Relaxed structures from a DFT study of CH3C(O)CHC(CH2)O adsorbed on Ru(0001)

They can include metastable forms and reference structures, such as a clean host or a free molecule. Learned potentials proposed many of the starting structures, and made any amorphous part.

A slab (C5H6O2Ru64), relaxed in rev-vdW-DF2 with the first 32 atoms held:
77
Lattice="10.8425 0 0 -5.4212 9.3898 0 0 0 25" pbc="T T F"
Ru 0 1.565 6
Ru 2.711 1.565 6
Ru 5.421 1.565 6
Ru 8.132 1.565 6
Ru -1.355 3.912 6
Ru 1.355 3.912 6
Ru 4.066 3.912 6
Ru 6.777 3.912 6
Ru -2.711 6.26 6
Ru 0 6.26 6
Ru 2.711 6.26 6
Ru 5.421 6.26 6
Ru -4.066 8.607 6
Ru -1.355 8.607 6
Ru 1.355 8.607 6
Ru 4.066 8.607 6
Ru 1.355 0.783 8.138
Ru 4.066 0.783 8.138
Ru 6.777 0.783 8.138
Ru 9.487 0.783 8.138
Ru 0 3.13 8.138
Ru 2.711 3.13 8.138
Ru 5.421 3.13 8.138
Ru 8.132 3.13 8.138
Ru -1.355 5.477 8.138
Ru 1.355 5.477 8.138
Ru 4.066 5.477 8.138
Ru 6.777 5.477 8.138
Ru -2.711 7.825 8.138
Ru 0 7.825 8.138
Ru 2.711 7.825 8.138
Ru 5.421 7.825 8.138
Ru 0.004 1.56 10.264
Ru 2.721 1.559 10.269
Ru 5.426 1.562 10.273
Ru 8.131 1.559 10.259
Ru -1.35 3.909 10.261
Ru 1.364 3.903 10.27
Ru 4.066 3.91 10.266
Ru 6.785 3.914 10.258
Ru -2.707 6.259 10.271
Ru 0.007 6.255 10.28
Ru 2.715 6.26 10.281
Ru 5.431 6.256 10.276
Ru -4.059 8.598 10.266
Ru -1.351 8.604 10.274
Ru 1.36 8.602 10.272
Ru 4.079 8.599 10.272
Ru 1.355 0.779 12.331
Ru 4.03 0.764 12.326
Ru 9.515 0.753 12.314
Ru 0.034 3.139 12.319
Ru 2.676 3.101 12.321
Ru 8.189 3.117 12.345
Ru -1.324 5.491 12.321
Ru 1.336 5.466 12.324
Ru -2.697 7.846 12.329
Ru -0.005 7.797 12.325
Ru 2.718 7.821 12.316
Ru 5.428 7.852 12.326
Ru 6.782 0.764 12.359
Ru 5.403 3.132 12.357
Ru 4.023 5.496 12.354
Ru 6.789 5.487 12.36
O 6.83 0.991 14.402
C 6.948 2.31 14.439
O 6.591 5.312 14.415
H 3.88 5.904 14.359
C 8.257 2.907 14.516
C 5.691 3.063 14.53
C 5.581 4.494 14.575
H 9.035 2.207 14.84
H 4.859 2.493 14.954
H 8.32 3.906 14.953
C 4.303 5.113 15.061
H 3.515 4.384 15.282
H 4.529 5.726 15.951

A slab (C5H6O2Ru64), relaxed in rev-vdW-DF2 with the first 32 atoms held:
77
Lattice="10.8425 0 0 -5.4212 9.3898 0 0 0 25" pbc="T T F"
Ru 0 1.565 6
Ru 2.711 1.565 6
Ru 5.421 1.565 6
Ru 8.132 1.565 6
Ru -1.355 3.912 6
Ru 1.355 3.912 6
Ru 4.066 3.912 6
Ru 6.777 3.912 6
Ru -2.711 6.26 6
Ru 0 6.26 6
Ru 2.711 6.26 6
Ru 5.421 6.26 6
Ru -4.066 8.607 6
Ru -1.355 8.607 6
Ru 1.355 8.607 6
Ru 4.066 8.607 6
Ru 1.355 0.783 8.138
Ru 4.066 0.783 8.138
Ru 6.777 0.783 8.138
Ru 9.487 0.783 8.138
Ru 0 3.13 8.138
Ru 2.711 3.13 8.138
Ru 5.421 3.13 8.138
Ru 8.132 3.13 8.138
Ru -1.355 5.477 8.138
Ru 1.355 5.477 8.138
Ru 4.066 5.477 8.138
Ru 6.777 5.477 8.138
Ru -2.711 7.825 8.138
Ru 0 7.825 8.138
Ru 2.711 7.825 8.138
Ru 5.421 7.825 8.138
Ru 0.005 1.562 10.273
Ru 2.71 1.559 10.259
Ru 5.425 1.56 10.264
Ru 8.143 1.559 10.269
Ru -1.355 3.91 10.267
Ru 1.364 3.914 10.258
Ru 4.071 3.909 10.261
Ru 6.786 3.903 10.27
Ru -2.707 6.26 10.281
Ru 0.01 6.256 10.276
Ru 2.714 6.259 10.271
Ru 5.428 6.255 10.28
Ru -4.061 8.602 10.272
Ru -1.342 8.599 10.272
Ru 1.362 8.598 10.266
Ru 4.071 8.604 10.274
Ru 4.093 0.753 12.314
Ru 6.777 0.779 12.331
Ru 9.451 0.764 12.325
Ru 2.768 3.116 12.345
Ru 5.455 3.139 12.319
Ru 8.098 3.101 12.321
Ru 4.098 5.491 12.321
Ru 6.758 5.466 12.324
Ru -2.703 7.821 12.317
Ru 2.724 7.846 12.329
Ru 5.416 7.797 12.325
Ru 0.007 7.852 12.326
Ru 1.361 0.764 12.359
Ru -0.018 3.132 12.358
Ru -1.398 5.496 12.354
Ru 1.369 5.487 12.36
O 1.411 0.989 14.401
C 1.53 2.309 14.44
O 1.174 5.311 14.415
H -1.534 5.908 14.357
C 2.839 2.905 14.516
C 0.273 3.062 14.531
C 0.164 4.494 14.573
H 3.617 2.204 14.839
H -0.559 2.492 14.955
H 2.903 3.903 14.954
C -1.115 5.114 15.057
H -1.905 4.387 15.277
H -0.889 5.725 15.949

A slab (C5H6O2Ru64), relaxed in rev-vdW-DF2 with the first 32 atoms held:
77
Lattice="10.8425 0 0 -5.4212 9.3898 0 0 0 25" pbc="T T F"
Ru 0 1.565 6
Ru 2.711 1.565 6
Ru 5.421 1.565 6
Ru 8.132 1.565 6
Ru -1.355 3.912 6
Ru 1.355 3.912 6
Ru 4.066 3.912 6
Ru 6.777 3.912 6
Ru -2.711 6.26 6
Ru 0 6.26 6
Ru 2.711 6.26 6
Ru 5.421 6.26 6
Ru -4.066 8.607 6
Ru -1.355 8.607 6
Ru 1.355 8.607 6
Ru 4.066 8.607 6
Ru 1.355 0.783 8.138
Ru 4.066 0.783 8.138
Ru 6.777 0.783 8.138
Ru 9.487 0.783 8.138
Ru 0 3.13 8.138
Ru 2.711 3.13 8.138
Ru 5.421 3.13 8.138
Ru 8.132 3.13 8.138
Ru -1.355 5.477 8.138
Ru 1.355 5.477 8.138
Ru 4.066 5.477 8.138
Ru 6.777 5.477 8.138
Ru -2.711 7.825 8.138
Ru 0 7.825 8.138
Ru 2.711 7.825 8.138
Ru 5.421 7.825 8.138
Ru 0.002 1.561 10.272
Ru 2.712 1.56 10.264
Ru 5.423 1.555 10.268
Ru 8.138 1.56 10.277
Ru -1.347 3.909 10.269
Ru 1.362 3.912 10.271
Ru 4.08 3.914 10.256
Ru 6.789 3.903 10.279
Ru -2.701 6.254 10.274
Ru 0.011 6.256 10.274
Ru 2.715 6.256 10.27
Ru 5.424 6.26 10.273
Ru -4.057 8.604 10.264
Ru -1.349 8.603 10.261
Ru 1.363 8.603 10.258
Ru 4.074 8.599 10.27
Ru 9.45 0.746 12.348
Ru 6.787 0.773 12.319
Ru 5.464 3.148 12.317
Ru 8.114 3.14 12.321
Ru 2.747 3.157 12.333
Ru -1.36 5.497 12.323
Ru 1.357 5.511 12.323
Ru 4.089 5.501 12.321
Ru 6.784 5.479 12.327
Ru -2.708 7.779 12.318
Ru 0.015 7.81 12.327
Ru 2.701 7.811 12.332
Ru 5.426 7.788 12.321
Ru 1.343 0.748 12.38
Ru 4.098 0.767 12.37
Ru -0.001 3.137 12.359
O 0.1 2.886 14.402
O 2.889 2.998 14.363
H 9.07 0.893 14.458
C 2.865 1.683 14.455
C 4.101 0.944 14.557
C 1.587 0.973 14.564
C 0.303 1.611 14.6
H 4.953 1.538 14.901
H -1.382 9.337 15.005
H -3.785 9.367 15.011
C 9.971 0.835 15.134
H 4.772 9.171 15.338
H 9.618 1.339 16.05

A slab (C5H6O2Ru64), relaxed in rev-vdW-DF2 with the first 32 atoms held:
77
Lattice="10.8425 0 0 -5.4212 9.3898 0 0 0 25" pbc="T T F"
Ru 0 1.565 6
Ru 2.711 1.565 6
Ru 5.421 1.565 6
Ru 8.132 1.565 6
Ru -1.355 3.912 6
Ru 1.355 3.912 6
Ru 4.066 3.912 6
Ru 6.777 3.912 6
Ru -2.711 6.26 6
Ru 0 6.26 6
Ru 2.711 6.26 6
Ru 5.421 6.26 6
Ru -4.066 8.607 6
Ru -1.355 8.607 6
Ru 1.355 8.607 6
Ru 4.066 8.607 6
Ru 1.355 0.783 8.138
Ru 4.066 0.783 8.138
Ru 6.777 0.783 8.138
Ru 9.487 0.783 8.138
Ru 0 3.13 8.138
Ru 2.711 3.13 8.138
Ru 5.421 3.13 8.138
Ru 8.132 3.13 8.138
Ru -1.355 5.477 8.138
Ru 1.355 5.477 8.138
Ru 4.066 5.477 8.138
Ru 6.777 5.477 8.138
Ru -2.711 7.825 8.138
Ru 0 7.825 8.138
Ru 2.711 7.825 8.138
Ru 5.421 7.825 8.138
Ru -2.703 6.247 10.244
Ru -1.341 8.598 10.248
Ru 0.004 1.563 10.277
Ru 2.718 1.567 10.27
Ru 5.429 1.563 10.258
Ru 8.149 1.563 10.279
Ru -1.348 3.911 10.276
Ru 1.361 3.912 10.277
Ru 4.07 3.912 10.268
Ru 6.782 3.909 10.279
Ru 0.008 6.267 10.278
Ru 2.713 6.261 10.266
Ru 5.419 6.266 10.269
Ru -4.075 8.603 10.252
Ru 1.357 8.6 10.277
Ru 4.068 8.596 10.279
Ru 1.351 0.791 12.337
Ru 6.824 0.806 12.316
Ru 9.478 0.797 12.331
Ru -0.002 3.141 12.334
Ru 5.444 3.148 12.318
Ru 8.141 3.124 12.334
Ru 2.693 3.167 12.323
Ru -1.349 5.446 12.318
Ru 6.78 5.443 12.308
Ru 1.361 5.472 12.336
Ru 4.052 5.457 12.329
Ru -2.76 7.828 12.317
Ru 2.695 7.818 12.331
Ru 4.109 0.842 12.361
Ru -0.017 7.824 12.406
Ru 5.416 7.802 12.387
C -2.903 8.836 14.27
H 1.871 0.364 14.376
O 5.899 7.634 14.396
O -0.565 8.105 14.4
C -1.45 9.101 14.408
C 4.394 1.066 14.567
C -3.632 7.626 14.567
H 5.432 1.212 14.879
H 3.683 1.793 14.967
H 7.351 5.56 15.161
C -3.079 6.54 15.448
H -1.983 6.513 15.422
H -3.41 6.75 16.481

A slab (C5H6O2Ru64), relaxed in rev-vdW-DF2 with the first 32 atoms held:
77
Lattice="10.8425 0 0 -5.4212 9.3898 0 0 0 25" pbc="T T F"
Ru 0 1.565 6
Ru 2.711 1.565 6
Ru 5.421 1.565 6
Ru 8.132 1.565 6
Ru -1.355 3.912 6
Ru 1.355 3.912 6
Ru 4.066 3.912 6
Ru 6.777 3.912 6
Ru -2.711 6.26 6
Ru 0 6.26 6
Ru 2.711 6.26 6
Ru 5.421 6.26 6
Ru -4.066 8.607 6
Ru -1.355 8.607 6
Ru 1.355 8.607 6
Ru 4.066 8.607 6
Ru 1.355 0.783 8.138
Ru 4.066 0.783 8.138
Ru 6.777 0.783 8.138
Ru 9.487 0.783 8.138
Ru 0 3.13 8.138
Ru 2.711 3.13 8.138
Ru 5.421 3.13 8.138
Ru 8.132 3.13 8.138
Ru -1.355 5.477 8.138
Ru 1.355 5.477 8.138
Ru 4.066 5.477 8.138
Ru 6.777 5.477 8.138
Ru -2.711 7.825 8.138
Ru 0 7.825 8.138
Ru 2.711 7.825 8.138
Ru 5.421 7.825 8.138
Ru 2.708 1.538 10.242
Ru 0.009 1.555 10.255
Ru 5.429 1.566 10.259
Ru 8.15 1.563 10.265
Ru -1.338 3.9 10.275
Ru 1.356 3.917 10.261
Ru 4.072 3.908 10.266
Ru 6.787 3.908 10.286
Ru 5.428 6.247 10.285
Ru -2.711 6.252 10.271
Ru 0.003 6.252 10.258
Ru 2.716 6.254 10.272
Ru -4.062 8.591 10.273
Ru -1.341 8.6 10.273
Ru 1.365 8.595 10.268
Ru 4.072 8.604 10.27
Ru 1.346 0.721 12.312
Ru 4.069 0.744 12.313
Ru 6.786 0.792 12.322
Ru 9.487 0.78 12.329
Ru 2.799 3.064 12.347
Ru 5.458 3.132 12.334
Ru 8.126 3.103 12.33
Ru -1.324 5.476 12.341
Ru 6.788 5.473 12.329
Ru -2.712 7.837 12.323
Ru 5.437 7.823 12.33
Ru 0.023 7.862 12.314
Ru 2.726 7.885 12.323
Ru 0.021 3.088 12.429
Ru 4.027 5.498 12.36
Ru 1.362 5.565 12.444
O 2.652 5.164 14.147
O -0.151 5.353 14.116
C 2.435 3.831 14.337
C 3.564 2.954 14.446
C 1.077 3.305 14.528
C -0.144 4.038 14.491
H 4.53 3.43 14.669
H 3.421 1.977 14.915
H -2.259 3.933 14.924
H 1.029 2.335 15.029
C -1.297 3.62 15.366
H -1.311 2.532 15.515
H -1.2 4.117 16.347
